Relaxed structures: P-3m1 ZrS2(0001) on P63mc MgTe(10-10)

12 cells of ZrS2(0001) on 4 of MgTe(10-10), with [11-20] along [0001]; the film is strained by +1.1% and −4.7% in the plane and +1.9% along its normal. The learned potential PET-MAD placed the film on the substrate, for up to three pairs of terminations. DFT then relaxed up to 6 Å on each side of the interface, with the rest of the substrate held and the rest of the film rigid, and the same atoms of each slab alone.

The interface (40 Mg, 96 S, 40 Te and 48 Zr atoms), relaxed in r2SCAN+rVV10:
224
Lattice="0 7.4361 0 -18.2175 0 0 0 0 53.76" pbc="T T F"
Te -13.665 4.424 6.579
Te -9.111 4.424 6.579
Te -4.556 4.424 6.579
Te -0.002 4.424 6.579
Mg -13.662 6.939 7.439
Mg -9.107 6.939 7.439
Mg -4.553 6.939 7.439
Mg 0.001 6.939 7.439
Mg -15.941 3.749 8.002
Mg -11.387 3.749 8.002
Mg -6.832 3.749 8.002
Mg -2.278 3.749 8.002
Te -15.938 0.881 8.136
Te -11.383 0.881 8.136
Te -6.829 0.881 8.136
Te -2.275 0.881 8.136
Te -15.94 4.636 10.706
Te -11.386 4.636 10.706
Te -6.832 4.636 10.706
Te -2.277 4.636 10.706
Mg -15.942 7.42 10.798
Mg -11.387 7.42 10.798
Mg -6.833 7.42 10.798
Mg -2.279 7.42 10.798
Te -13.663 0.947 12.051
Te -9.109 0.947 12.051
Te -4.554 0.947 12.051
Te 0 0.947 12.051
Mg -13.663 3.738 12.051
Mg -9.109 3.738 12.051
Mg -4.554 3.738 12.051
Mg 0 3.738 12.051
Mg -13.663 0.02 14.681
Mg -9.109 0.02 14.681
Mg -4.554 0.02 14.681
Mg 0 0.02 14.681
Te -13.663 4.665 14.681
Te -9.109 4.665 14.681
Te -4.554 4.665 14.681
Te 0 4.665 14.681
Te -15.94 0.947 15.996
Te -11.386 0.947 15.996
Te -6.832 0.947 15.996
Te -2.277 0.947 15.996
Mg -15.94 3.738 15.996
Mg -11.386 3.738 15.996
Mg -6.832 3.738 15.996
Mg -2.277 3.738 15.996
Mg -15.94 0.02 18.625
Mg -11.386 0.02 18.625
Mg -6.832 0.02 18.625
Mg -2.277 0.02 18.625
Te -15.94 4.665 18.625
Te -11.386 4.665 18.625
Te -6.832 4.665 18.625
Te -2.277 4.665 18.625
Te -13.669 0.992 19.849
Te -9.108 0.965 19.837
Te -4.551 0.999 19.83
Te -18.216 1.005 19.893
Mg -9.109 3.75 19.99
Mg -13.664 3.777 19.975
Mg -4.554 3.781 19.975
Mg 0.001 3.808 20.032
Mg -4.571 0.093 22.432
Mg -9.106 7.36 22.396
Mg -13.644 0.096 22.461
Mg -18.215 0.153 22.538
Te -13.627 4.738 22.63
Te -4.602 4.736 22.631
Te -9.105 4.573 22.694
Te -18.212 4.809 22.726
Te -15.908 1.176 23.635
Te -2.313 1.182 23.587
Te -11.335 0.832 23.652
Te -6.869 0.807 23.658
Mg -11.432 3.519 23.832
Mg -6.786 3.505 23.848
Mg -15.887 3.923 24
Mg -2.329 3.92 23.978
S -3.04 4.745 26.415
S -3.038 1.05 26.542
S -0.008 2.886 26.516
S -12.153 2.959 26.481
S -6.114 2.977 26.489
S -15.248 4.743 26.459
S -0.023 6.644 26.514
S -12.157 6.663 26.534
S -6.113 6.651 26.539
S -15.239 1.052 26.576
S -9.17 1.08 26.567
S -9.143 4.798 26.561
Zr -13.193 1.049 28.007
Zr -1.051 1.032 28.045
Zr -7.115 1.059 28.019
Zr -4.033 2.89 27.988
Zr -13.146 4.807 27.981
Zr -7.07 4.829 28.038
Zr -0.963 4.766 27.978
Zr -16.218 6.665 28.025
Zr -10.148 6.671 28.048
Zr -4.058 6.662 27.973
Zr -16.2 2.866 28.068
Zr -10.108 2.934 28.052
S -5.045 1.064 29.446
S -17.196 1.039 29.518
S -11.134 1.092 29.503
S -8.034 2.942 29.489
S -1.984 2.948 29.453
S -14.103 2.962 29.461
S -17.157 4.771 29.484
S -11.117 4.783 29.489
S -4.972 4.762 29.458
S -14.138 6.613 29.459
S -1.994 6.574 29.455
S -8.062 6.66 29.502
S -15.092 1.058 32.436
S -9.02 1.058 32.436
S -2.947 1.058 32.436
S -18.128 2.917 32.436
S -12.056 2.917 32.436
S -5.983 2.917 32.436
S -15.092 4.776 32.436
S -9.02 4.776 32.436
S -2.947 4.776 32.436
S -18.128 6.635 32.436
S -12.056 6.635 32.436
S -5.983 6.635 32.436
Zr -13.04 1.058 33.908
Zr -6.967 1.058 33.908
Zr -0.895 1.058 33.908
Zr -16.076 2.917 33.908
Zr -10.004 2.917 33.908
Zr -3.931 2.917 33.908
Zr -13.04 4.776 33.908
Zr -6.967 4.776 33.908
Zr -0.895 4.776 33.908
Zr -16.076 6.635 33.908
Zr -10.004 6.635 33.908
Zr -3.931 6.635 33.908
S -17.063 1.058 35.381
S -10.991 1.058 35.381
S -4.918 1.058 35.381
S -14.027 2.917 35.381
S -7.955 2.917 35.381
S -1.882 2.917 35.381
S -17.063 4.776 35.381
S -10.991 4.776 35.381
S -4.918 4.776 35.381
S -14.027 6.635 35.381
S -7.955 6.635 35.381
S -1.882 6.635 35.381
S -15.092 1.058 38.404
S -9.02 1.058 38.404
S -2.947 1.058 38.404
S -18.128 2.917 38.404
S -12.056 2.917 38.404
S -5.983 2.917 38.404
S -15.092 4.776 38.404
S -9.02 4.776 38.404
S -2.947 4.776 38.404
S -18.128 6.635 38.404
S -12.056 6.635 38.404
S -5.983 6.635 38.404
Zr -13.04 1.058 39.876
Zr -6.967 1.058 39.876
Zr -0.895 1.058 39.876
Zr -16.076 2.917 39.876
Zr -10.004 2.917 39.876
Zr -3.931 2.917 39.876
Zr -13.04 4.776 39.876
Zr -6.967 4.776 39.876
Zr -0.895 4.776 39.876
Zr -16.076 6.635 39.876
Zr -10.004 6.635 39.876
Zr -3.931 6.635 39.876
S -17.063 1.058 41.349
S -10.991 1.058 41.349
S -4.918 1.058 41.349
S -14.027 2.917 41.349
S -7.955 2.917 41.349
S -1.882 2.917 41.349
S -17.063 4.776 41.349
S -10.991 4.776 41.349
S -4.918 4.776 41.349
S -14.027 6.635 41.349
S -7.955 6.635 41.349
S -1.882 6.635 41.349
S -15.008 1.064 44.291
S -8.935 1.064 44.291
S -2.863 1.064 44.291
S -18.044 2.923 44.291
S -11.972 2.923 44.291
S -5.899 2.923 44.291
S -15.008 4.782 44.291
S -8.935 4.782 44.291
S -2.863 4.782 44.291
S -18.044 6.641 44.291
S -11.972 6.641 44.291
S -5.899 6.641 44.291
Zr -12.956 1.056 45.758
Zr -6.884 1.056 45.758
Zr -0.811 1.056 45.758
Zr -15.992 2.915 45.758
Zr -9.92 2.915 45.758
Zr -3.847 2.915 45.758
Zr -12.956 4.774 45.758
Zr -6.884 4.774 45.758
Zr -0.811 4.774 45.758
Zr -15.992 6.633 45.758
Zr -9.92 6.633 45.758
Zr -3.847 6.633 45.758
S -16.971 1.063 47.231
S -10.899 1.063 47.231
S -4.826 1.063 47.231
S -13.935 2.922 47.231
S -7.862 2.922 47.231
S -1.79 2.922 47.231
S -16.971 4.781 47.231
S -10.899 4.781 47.231
S -4.826 4.781 47.231
S -13.935 6.64 47.231
S -7.862 6.64 47.231
S -1.79 6.64 47.231

The strained slab of P-3m1 ZrS2(0001) alone (96 S and 48 Zr atoms), relaxed in r2SCAN+rVV10:
144
Lattice="0 7.4361 0 -18.2175 0 0 0 0 34.56" pbc="T T F"
S -15.224 1.046 6.935
S -9.152 1.046 6.935
S -3.079 1.046 6.934
S -12.188 2.904 6.935
S -6.116 2.905 6.934
S -0.043 2.904 6.934
S -15.225 4.764 6.934
S -9.152 4.764 6.935
S -3.08 4.764 6.933
S -12.188 6.624 6.935
S -6.116 6.623 6.935
S -0.043 6.624 6.934
Zr -13.167 1.045 8.407
Zr -7.094 1.045 8.406
Zr -1.022 1.045 8.406
Zr -16.203 2.904 8.406
Zr -10.13 2.904 8.406
Zr -4.058 2.904 8.403
Zr -13.166 4.763 8.403
Zr -7.093 4.763 8.405
Zr -1.021 4.763 8.402
Zr -16.203 6.622 8.404
Zr -10.13 6.622 8.405
Zr -4.058 6.622 8.406
S -17.185 1.046 9.877
S -11.112 1.046 9.877
S -5.039 1.046 9.877
S -14.149 2.906 9.877
S -8.075 2.905 9.877
S -2.004 2.906 9.876
S -17.186 4.764 9.876
S -11.113 4.764 9.876
S -5.039 4.764 9.877
S -14.149 6.622 9.876
S -8.076 6.623 9.877
S -2.003 6.623 9.876
S -15.109 1.048 12.816
S -9.037 1.048 12.816
S -2.964 1.048 12.816
S -18.146 2.907 12.816
S -12.073 2.907 12.816
S -6.001 2.907 12.816
S -15.109 4.766 12.816
S -9.037 4.766 12.816
S -2.964 4.766 12.816
S -18.146 6.625 12.816
S -12.073 6.625 12.816
S -6.001 6.625 12.816
Zr -13.057 1.048 14.289
Zr -6.985 1.048 14.289
Zr -0.912 1.048 14.289
Zr -16.093 2.907 14.289
Zr -10.021 2.907 14.289
Zr -3.948 2.907 14.289
Zr -13.057 4.766 14.289
Zr -6.985 4.766 14.289
Zr -0.912 4.766 14.289
Zr -16.093 6.625 14.289
Zr -10.021 6.625 14.289
Zr -3.948 6.625 14.289
S -17.081 1.047 15.762
S -11.008 1.047 15.762
S -4.936 1.047 15.762
S -14.044 2.906 15.762
S -7.972 2.906 15.762
S -1.899 2.906 15.762
S -17.081 4.765 15.762
S -11.008 4.765 15.762
S -4.936 4.765 15.762
S -14.044 6.624 15.762
S -7.972 6.624 15.762
S -1.899 6.624 15.762
S -15.109 1.048 18.784
S -9.037 1.048 18.784
S -2.964 1.048 18.784
S -18.146 2.907 18.784
S -12.073 2.907 18.784
S -6.001 2.907 18.784
S -15.109 4.766 18.784
S -9.037 4.766 18.784
S -2.964 4.766 18.784
S -18.146 6.625 18.784
S -12.073 6.625 18.784
S -6.001 6.625 18.784
Zr -13.057 1.048 20.257
Zr -6.985 1.048 20.257
Zr -0.912 1.048 20.257
Zr -16.093 2.907 20.257
Zr -10.021 2.907 20.257
Zr -3.948 2.907 20.257
Zr -13.057 4.766 20.257
Zr -6.985 4.766 20.257
Zr -0.912 4.766 20.257
Zr -16.093 6.625 20.257
Zr -10.021 6.625 20.257
Zr -3.948 6.625 20.257
S -17.081 1.047 21.73
S -11.008 1.047 21.73
S -4.936 1.047 21.73
S -14.044 2.906 21.73
S -7.972 2.906 21.73
S -1.899 2.906 21.73
S -17.081 4.765 21.73
S -11.008 4.765 21.73
S -4.936 4.765 21.73
S -14.044 6.624 21.73
S -7.972 6.624 21.73
S -1.899 6.624 21.73
S -15.025 1.053 24.671
S -8.953 1.053 24.671
S -2.88 1.053 24.671
S -18.061 2.912 24.671
S -11.989 2.912 24.671
S -5.916 2.912 24.671
S -15.025 4.772 24.671
S -8.953 4.772 24.671
S -2.88 4.772 24.671
S -18.061 6.631 24.671
S -11.989 6.631 24.671
S -5.916 6.631 24.671
Zr -12.974 1.046 26.139
Zr -6.901 1.046 26.139
Zr -0.829 1.046 26.139
Zr -16.01 2.905 26.139
Zr -9.937 2.905 26.139
Zr -3.865 2.905 26.139
Zr -12.974 4.764 26.139
Zr -6.901 4.764 26.139
Zr -0.829 4.764 26.139
Zr -16.01 6.623 26.139
Zr -9.937 6.623 26.139
Zr -3.865 6.623 26.139
S -16.988 1.052 27.611
S -10.916 1.052 27.611
S -4.843 1.052 27.611
S -13.952 2.912 27.611
S -7.88 2.912 27.611
S -1.807 2.912 27.611
S -16.988 4.771 27.611
S -10.916 4.771 27.611
S -4.843 4.771 27.611
S -13.952 6.63 27.611
S -7.88 6.63 27.611
S -1.807 6.63 27.611
